Relaxed structures: amorphous Al0.5Sn0.5O1.27N0.32 on GaN

The learned potential PET-MAD made the insulator by melting and quenching. DFT then relaxed each cell, the stacks only partly.

A cell of the glass alone (Al23N15O58Sn23), relaxed in r2SCAN:
119
Lattice="11.5481 0.0466 0.0229 0.0466 11.6468 0.0472 0.0229 0.0472 11.9074" pbc="T T T"
Sn 1.294 2.362 0.347
O 1.543 4.443 0.309
O 1.679 7.316 0.347
N 10.784 2.907 0.438
Sn 9.665 10.182 0.494
Al 1.28 10.539 0.488
N 3.463 2.536 0.73
Sn 3.567 7.161 0.715
O 7.752 11.041 0.744
O 0.794 0.505 0.944
O 4.08 9.122 1.034
Sn 8.334 7.031 1.167
Al 3.03 4.304 1.298
O 4.479 5.355 1.339
O 10.034 5.788 1.318
O 5.966 1.593 1.552
O 1.894 10.269 2.119
Al 4.404 1.886 2.245
Sn 7.47 0.501 2.413
N 10.15 10.822 2.426
N 9.567 0.444 2.539
O 1.187 2.335 2.543
Sn 10.212 2.401 2.471
N 7.607 5.49 2.521
Al 1.598 0.444 2.583
O 3.083 7.518 2.72
Al 3.235 9.282 2.696
O 3.362 0.656 2.879
O 2.317 4.816 2.857
N 9.215 7.779 2.96
Sn 5.775 4.926 3.082
O 8.171 2.538 3.185
O 4.538 3.226 3.39
Sn 9.518 5.77 3.491
Al 1.128 3.753 3.623
N 10.786 3.991 3.807
N 7.279 10.604 3.826
Al 3.03 6.18 3.851
Sn 9.01 9.542 3.957
O 0.866 0.237 4.144
O 3.845 9.896 4.16
O 4.657 5.86 4.342
O 0.259 8.828 4.341
O 5.512 0.851 4.531
Al 3.995 11.554 4.47
Al 7.832 2.666 4.889
Al 0.167 10.454 4.867
O 1.684 3.231 5.23
N 1.863 6.121 5.232
O 10.047 10.897 5.202
Sn 4.408 2.577 5.388
O 6.296 3.477 5.351
Sn 0.249 7.247 5.449
Al 6.774 11.462 5.36
N 10.135 6.078 5.514
O 7.992 1.092 5.63
N 3.297 0.937 5.792
Al 10.508 3.883 5.803
O 8.726 3.787 5.942
Sn 1.311 1.25 5.954
O 10.813 1.94 5.965
Al 9.612 0.636 6.169
O 8.791 8.733 6.189
O 7.209 6.36 6.455
O 0.87 10.8 6.465
Al 8.903 7.014 6.6
O 4.038 3.988 6.741
Sn 2.207 4.735 6.668
N 6.377 10.573 6.918
Sn 6.973 4.42 7.056
O 11.571 4.2 7.277
O 0.333 7.875 7.383
Al 6.168 7.177 7.761
O 9.388 11.609 7.806
O 1.492 1.847 7.882
O 4.59 7.834 7.91
Sn 8.126 9.93 7.875
Sn 1.319 9.547 7.994
O 3.049 10.679 8.149
O 7.106 2.895 8.198
O 9.54 6.497 8.22
O 1.945 5.663 8.379
Sn 5.142 10.79 8.525
O 6.142 5.584 8.585
Sn 11.512 5.974 8.641
O 7.455 8.081 8.592
Al 0.328 2.796 8.874
O 9.694 9.56 9.195
O 0.558 10.985 9.199
Sn 2.254 0.51 9.343
O 10.615 1.697 9.318
Al 10.359 11.468 9.321
Al 3.756 7.943 9.427
O 4.25 0.958 9.487
O 1.969 8.361 9.598
O 6.964 10.619 9.575
O 11.426 4.286 9.831
Al 7.28 2.903 9.913
Sn 9.044 7.683 9.96
O 4.529 9.466 10.019
O 1.527 2.124 10.293
N 11.028 6.853 10.493
O 6.827 1.393 10.645
O 8.743 3.301 10.649
Sn 5.887 5.653 10.588
O 5.811 3.674 10.709
N 4.266 6.775 10.768
Al 9.88 2.052 10.918
O 9.725 0.174 10.982
Al 0.787 8.036 10.981
O 7.72 6.241 11.114
O 2.563 10.984 11.221
Al 6.953 11.359 11.153
Sn 4.949 1.838 11.31
Al 4.12 10.224 11.533
Sn 11.123 5.034 11.727
O 0.113 9.545 11.674
N 8.675 8.595 11.758
O 5.269 11.455 11.783

A cell of the glass alone (Al23N15O58Sn23), relaxed in r2SCAN:
119
Lattice="11.6212 -0.2275 0.1916 -0.2275 11.3748 0.221 0.1916 0.221 11.68" pbc="T T T"
O 10.629 5.655 0.519
Al 9.888 7.233 0.475
Sn 3.351 1.158 0.648
O 10.964 3.082 0.557
O 2.594 7.848 0.75
O 4.708 11.162 0.837
O 10.201 10.857 0.859
N 8.571 1.402 1.013
Al 0.994 3.354 1.044
Sn 0.919 6.583 1.013
Sn 0.233 10.086 0.976
O 8.31 7.465 1.058
Sn 4.503 7.669 1.241
Sn 6.623 2.109 1.312
O 1.751 4.867 1.262
O 11.266 7.981 1.253
O 1.785 11.15 1.558
N 7.481 9.898 1.697
Al 8.839 11.08 1.943
O 5.912 6.553 2.005
O 7.159 3.808 2.081
Al 5.79 10.599 2.118
Sn 9.984 2.468 2.244
O 0.409 2.638 2.556
Sn 7.176 8.011 2.632
N 2.873 1.598 2.816
N 6.145 0.827 2.917
N 5.223 9.018 2.908
O 9.973 0.553 3.062
O 0.324 6.709 3.122
O 0.562 9.719 3.062
Al 1.67 11.171 3.422
N 9.562 3.973 3.505
O 2.778 7.704 3.536
Al 1.129 8.185 3.78
Sn 4.461 1.655 4.049
Al 1.496 2.416 3.991
Sn 7.515 3.996 3.997
O 8.423 7.915 4.078
O 5.377 3.416 4.372
Sn 11.006 5.044 4.383
Sn 4.098 8.772 4.538
O 2.887 10.471 4.534
Al 7.025 0.597 4.655
N 0.776 0.693 4.656
O 1.032 4.102 4.653
O 8.04 10.76 4.753
Sn 10.288 0.058 5.005
O 7.777 2.172 5.014
Al 8.161 9.088 5.326
O 5.428 0.56 5.433
O 2.909 2.453 5.423
O 0.889 8.569 5.511
N 7.123 5.157 5.59
N 10.059 6.054 5.805
O 9.824 9.398 5.982
N 1.173 0.351 6.073
O 6.747 8.702 6.202
Sn 5.457 4.191 6.262
Sn 2.154 4.515 6.301
N 10.057 1.439 6.508
N 3.914 5.452 6.485
N 3.737 8.627 6.492
Sn 10.856 7.715 6.592
Sn 2.207 9.993 6.58
Al 8.523 5.581 6.672
Al 2.424 1.506 6.952
O 0.944 5.922 6.961
O 7.268 0.255 7.058
Sn 8.176 2.151 7.084
O 3.689 0.283 7.292
Al 5.463 0.625 7.314
O 1.442 3.017 7.443
Al 3.99 7.071 7.445
N 5.898 2.581 7.551
O 8.566 4.114 7.766
O 8.328 6.994 7.778
Al 6.919 8.176 7.816
Sn 11.343 0.713 7.916
O 5.559 7.132 8.348
O 1.365 9.773 8.393
N 10.992 7.631 8.612
O 1.683 0.974 8.674
O 2.85 7.024 8.787
Sn 0.877 6.464 8.865
O 10.302 10.514 8.909
O 8.348 1.488 8.997
O 7.499 9.378 8.954
Al 7.374 11.147 9.047
O 3.403 3.526 9.21
Al 9.185 7.272 9.373
O 5.583 11.387 9.351
Al 8.286 4.441 9.5
Al 11.341 9.272 9.546
Sn 1.531 2.883 9.576
Sn 5.269 2.984 9.601
O 11.158 1.804 9.7
O 6.527 4.772 9.749
Al 2.188 10.789 9.706
O 0.46 4.671 9.792
O 9.55 5.634 9.896
Al 5.964 6.486 9.993
O 3.452 9.493 10.109
O 7.508 7.278 10.312
O 3.508 0.507 10.469
Al 3.07 7.784 10.457
Sn 9.447 1.4 10.71
O 9.084 3.436 10.689
O 1.329 7.239 10.681
O 9.835 8.448 10.669
O 0.763 10.212 10.694
Al 4.699 10.642 10.774
O 8.066 11.047 10.765
Al 10.534 4.53 11.028
O 4.565 6.853 11.007
Sn 7.752 9.132 11.299
O 5.704 9.216 11.549
O 2.015 2.561 11.56
O 5.176 2.665 11.786

A cell of the glass alone (Al23N15O58Sn23), relaxed in r2SCAN:
119
Lattice="11.7817 0.0786 -0.2769 0.0786 11.4818 -0.0958 -0.2769 -0.0958 11.4867" pbc="T T T"
Sn 4.666 8.108 -0.105
Sn 0.817 1.702 0.09
N 10.16 8.458 0.107
O 7.451 4.121 0.191
N 4.106 4.669 0.326
Al 6.024 5.142 0.556
O 6.294 7.018 0.639
Sn 8.203 7.898 0.624
N 4.786 10.012 0.584
O 9.511 2.055 0.738
Al 2.809 6.058 0.811
Al 6.587 10.399 0.79
O 7.296 0.501 0.921
Sn 11.203 10.039 0.959
Sn 3.022 10.839 1.134
O 5.105 1.86 1.236
Al 0.505 4.568 1.161
O 0.215 0.406 1.527
Sn 3.566 2.983 1.465
O 1.612 9.37 1.505
O 10.672 4.939 1.622
N 1.5 2.961 1.71
O 3.95 7.144 1.757
O 7.324 9.34 2.024
O 1.569 5.953 2.119
Al 6.522 1.559 2.166
Sn 9.538 3.186 2.291
O 6.055 5.1 2.398
O 8.8 7.274 2.523
N 9.789 10.973 2.599
O 11.318 8.984 2.724
O 2.874 0.629 2.769
O 7.518 2.807 2.892
Al 10.029 6.032 2.903
Al 5.091 6.509 2.924
Sn 1.241 7.796 2.944
N 9.156 0.47 3.14
Sn 0.816 1.518 3.239
Al 7.681 8.35 3.443
O 3.952 3.149 3.457
O 8.883 4.807 3.467
N 10.938 2.573 3.62
Al 7.167 4.396 3.609
O 5.959 0.751 3.726
O 11.453 6.624 3.719
O 6.297 7.376 3.902
O 4.329 5.977 4.419
Sn 10.584 9.977 4.403
O 0.413 11.217 4.355
Sn 3.961 1.25 4.451
N 9.203 0.47 4.642
Sn 2.928 4.382 4.845
N 1.948 8.071 4.804
N 8.505 9.303 4.804
O 1.927 1.813 4.935
Sn 7.34 11.287 5.005
Al 10.355 1.909 5.217
O 6.563 4.774 5.268
O 3.171 11.111 5.298
O 5.777 10.248 5.431
Al 5.789 6.454 5.463
Al 1.335 0.295 5.839
Sn 0.466 7.014 5.806
Al 2.765 9.43 5.765
N 4.221 2.61 6.103
O 9.244 6.219 6.14
N 11.004 8.705 6.107
N 9.366 2.992 6.316
O 6.715 7.648 6.488
Sn 8.894 8.111 6.493
O -0.137 1.182 6.605
O 0.244 5.252 6.603
O 4.088 8.627 6.686
Al 5.786 9.109 6.718
O 1.489 10.269 6.788
O 6.857 1.02 6.856
Sn 5.565 3.919 6.911
Sn 10.248 4.724 6.937
O 4.826 5.83 6.982
O 1.675 7.737 7.684
Al 0.491 9.141 7.727
Sn 8.447 1.931 7.761
Al 3.591 2.055 7.774
O 9.25 0.034 7.952
Sn 3.609 7.146 8.02
O 2.007 1.445 8.114
Al 0.331 1.869 8.144
O 7.079 3.574 8.15
O 6.41 10.055 8.059
Al 6.022 0.292 8.28
O 11.468 3.506 8.25
O 4.375 0.643 8.46
N 8.922 8.494 8.479
O 4.256 3.393 8.658
O 9.47 4.922 8.949
O 2.785 5.593 9.06
Al 10.577 11.232 9.088
O -0.124 9.837 9.17
O -0.147 6.736 9.298
Sn 8.005 10.051 9.34
Sn 2.792 11.065 9.305
O 11.508 1.185 9.389
O 4.645 8.056 9.404
Al 10.362 3.5 9.63
O 7.091 0.561 9.662
O 8.914 2.437 9.695
Sn 9.969 7.388 9.81
Al 4.02 4.577 9.91
Sn 7.546 4.692 9.851
Al 1.386 6.294 9.953
O 5.613 5.307 10.056
O 9.437 11.143 10.491
O 8.317 6.439 10.608
O 7.032 9.34 10.942
O 2.472 7.296 11.035
Al 8.247 1.111 11.079
O 11.251 3.388 11.081
N 2.33 0.685 11.217
O 1.162 5.181 11.284

A cell of the glass alone (Al23N15O58Sn23), relaxed in r2SCAN:
119
Lattice="11.762 -0.0903 0.0473 -0.0903 11.5152 -0.0453 0.0473 -0.0453 11.9652" pbc="T T T"
O 1.133 5.978 -0.005
Al 2.63 10.312 0.22
N 9.541 2.451 0.53
Sn 1.646 4.025 0.646
O 2.126 8.593 0.594
O 9.125 10 0.594
O 3.593 4.725 0.662
O 3.977 11.085 0.948
Al 3.951 1.251 1.04
Sn 9.434 0.467 1.1
O 6.151 5.558 1.196
Sn 9.404 8.099 1.382
O 2.327 1.902 1.478
O 5.094 2.53 1.522
O 8.977 4.88 1.516
O 1.379 10.644 1.677
O 0.11 3.858 1.822
Al 4.489 5.73 1.856
Al 1.053 8.945 1.947
Al 10.153 3.566 1.987
Al 1.124 0.772 2.136
O 4.34 7.409 2.063
O 11.102 0.761 2.241
O 7.982 0.611 2.381
O 11.164 8.348 2.46
N 7.926 7.594 2.719
Sn 7.617 5.577 2.804
Al 5.158 3.158 3.154
O 1.752 8.174 3.313
O 6.83 3.672 3.381
O 4.425 4.813 3.396
N 9.846 3.035 3.742
Sn 3.758 8.134 3.729
Al 7.287 -0.016 3.815
O 1.262 1.335 3.828
O 5.619 10.856 3.88
O 0.149 5.963 4.093
O 4.226 2.249 4.245
Al 11.634 7.606 4.154
Sn 11.086 1.594 4.348
O 8.376 10.318 4.479
Al 2.561 2.205 4.628
Sn 7.919 8.381 4.627
O 2.058 3.922 4.684
Sn 8.142 3.147 4.817
O 8.264 5.292 4.758
O 9.917 7.527 4.771
Al 3.508 4.896 4.998
O 3.232 6.635 4.995
N 5.79 8.37 5.105
O 7.461 1.209 5.195
O 3.351 9.422 5.224
Al 4.99 10.157 5.312
O 10.789 0.019 5.381
Sn 0.377 4.754 5.56
O 0.538 8.509 5.579
Al 9.274 6.308 5.889
Al 9.192 10.948 6.005
O 2.492 1.486 6.227
N 11.541 2.688 6.275
Sn 2.36 7.889 6.389
N 8.076 7.542 6.643
O 5.051 11.382 6.603
O 3.811 4.371 6.659
O 8.154 3.407 6.775
O 9.88 9.579 6.847
Al 6.837 0.727 6.924
N 10.483 5.295 6.926
Sn 6.047 7.341 6.947
O 1.343 6.089 6.973
Al 11.647 9.357 7.032
N 7.704 10.756 7.275
Sn 0.818 1.408 7.525
Sn 4.084 1.427 7.49
O 4.039 7.345 7.533
O 1.805 9.375 7.549
N 8.821 0.461 7.647
Sn 9.936 3.408 7.671
N 5.942 2.07 7.815
O 6.016 5.514 7.919
Al 8.354 9.035 7.857
Al 11.628 6.332 7.978
O 11.255 8.009 8.093
N 0.052 11.071 8.167
Sn 3.958 5.432 8.338
O 6.491 8.575 8.502
N 2.53 1.012 8.786
Sn 6.688 3.697 8.766
O 11.094 2.233 8.914
Sn 9.939 11.192 9.079
O 8.672 3.528 9.291
Sn 1.772 10.372 9.291
O 2.56 6.051 9.578
N 9.282 9.243 9.604
O 4.757 4.076 9.663
O 11.328 6.282 9.681
Al 10.849 8.097 9.876
Sn 5.32 9.044 10.091
O 0.716 8.819 10.266
N 3.338 9.372 10.329
Al 2.422 1.512 10.577
O 7.389 5.37 10.712
Sn 2.286 7.522 10.85
O 6.688 10.208 10.838
O 6.799 2.822 10.938
O 10.399 0.405 10.986
Sn 11.108 2.365 10.986
N 1.293 2.891 10.954
O 5.194 7.259 10.979
Al 8.174 9.385 11.118
O 1.77 11.433 11.101
O 10.477 4.36 11.191
O 3.989 1.825 11.293
Al 11.311 5.865 11.349
Sn 8.485 3.894 11.429
Sn 5.06 3.491 11.598
Al 6.639 6.595 11.686
O 10.517 7.403 11.747
O 7.857 7.832 11.91

A cell of the glass alone (Al23N15O58Sn23), relaxed in r2SCAN:
119
Lattice="11.3642 -0.1198 -0.2026 -0.1198 11.561 0.0559 -0.2026 0.0559 11.4986" pbc="T T T"
O 11.051 4.404 -0.017
O 5.791 4.58 -0.004
Sn 8.307 1.44 0.191
O 6.662 7.533 0.867
Al 0.091 8.808 0.881
O 6.55 1.823 0.992
N 0.611 7.067 1.015
O 0.615 0.085 1.112
Al 8.384 7.94 1.103
Al 10.775 5.652 1.202
N 3.597 7.313 1.163
Sn 3.215 1.757 1.448
O 9.11 6.279 1.409
O 9.921 8.86 1.4
Sn 11.061 1.698 1.525
N 1.449 3.04 1.702
Sn 6.338 3.705 1.663
N 9.18 1.143 2.019
O 1.318 9.379 2.017
Sn 5.258 7.475 2.213
O 4.66 2.78 2.469
Sn 2.099 7.55 2.51
O 5.85 5.453 2.648
O 8.087 3.797 2.658
O 10.826 4.658 2.666
Al 0.915 10.918 2.779
O 8.103 8.669 2.934
N 2.769 0.185 2.967
O 5.575 9.562 3.076
Al 9.897 8.691 3.166
Sn 8.981 5.379 3.362
O 0.362 0.894 3.533
Al 8.221 1.274 3.61
Sn 1.363 4.275 3.561
O 10.925 10.021 3.683
N 10.075 7.028 4.029
O 2.922 8.834 4.048
Al 7.089 9.576 4.033
Sn 4.06 10.6 4.017
N 1.842 6.211 4.099
O 6.758 2.149 4.221
Al 4.871 2.554 4.234
O 4.817 7.082 4.178
O 3.014 3.184 4.363
Al 5.841 5.667 4.407
O 7.618 11.214 4.417
Sn 2.18 1.415 4.668
O 7.525 6.076 4.728
O 4.334 0.963 4.913
O 0.449 3.121 4.857
Al 10.817 11.424 4.854
O 9.598 1.311 4.988
O 5.426 4.102 5.146
Al 3.834 7.994 5.433
O 7.416 8.758 5.638
Al 10.433 2.84 5.722
Sn 8.916 7.359 5.706
O 4.726 9.605 5.683
Sn 0.815 6.842 5.847
N 1.227 0.203 5.885
N 8.981 3.997 5.904
Sn 7.048 3.202 6.038
O 9.883 10.526 6.139
Sn 8.312 0.106 6.426
O 5.139 7.166 6.59
N 10.74 7.75 6.584
O 2.477 7.786 6.653
O 0.821 5.116 6.865
N 7.131 1.59 7.146
Sn 5.981 9.031 7.256
Al 10.683 9.388 7.281
O -0.029 2.5 7.393
O 8.631 6.48 7.486
Al 8.637 4.745 7.576
Sn 1.741 0.248 7.815
O 0.996 9.807 7.78
Sn 1.792 3.766 7.927
N 6.685 4.569 7.918
N 7.08 10.607 7.919
N 2.869 1.986 8.042
Sn 5.099 5.942 8.132
O 9.496 0.464 8.281
O 3.471 4.858 8.295
Al 2.395 8.755 8.292
O 4.199 9.088 8.285
O 9.498 9.286 8.648
Al 6.485 0.809 8.701
O 9.535 3.824 8.797
O 6.72 7.804 8.77
O 4.873 0.194 8.982
Sn 10.603 1.997 9.044
Al 8.481 10.697 9.152
Sn 8.784 7.461 9.255
O 2.543 10.431 9.435
O 0.611 0.591 9.463
O 5.809 2.324 9.633
O 0.815 3.426 9.723
O 2.133 7.678 9.738
Al 4.288 10.23 9.684
O 10.485 6.469 9.813
Sn 3.845 1.817 9.866
Sn 6.676 4.112 9.969
O 4.862 6.713 10.039
O 8.077 5.724 10.094
O 7.65 0.25 10.164
Al 9.516 4.684 10.357
Al 0.748 6.898 10.635
Al 6.166 8.038 10.571
O 8.044 8.492 10.835
O 5.205 9.427 10.839
O 0.247 9.468 10.829
Al 3.305 6.748 10.886
O 10.127 1.655 11.003
O 8.228 3.431 11.028
O 1.96 5.578 10.955
Sn 1.351 11.088 10.999
O 3.07 3.14 11.271
Al 1.392 3.959 11.34
N 3.23 0.475 11.41
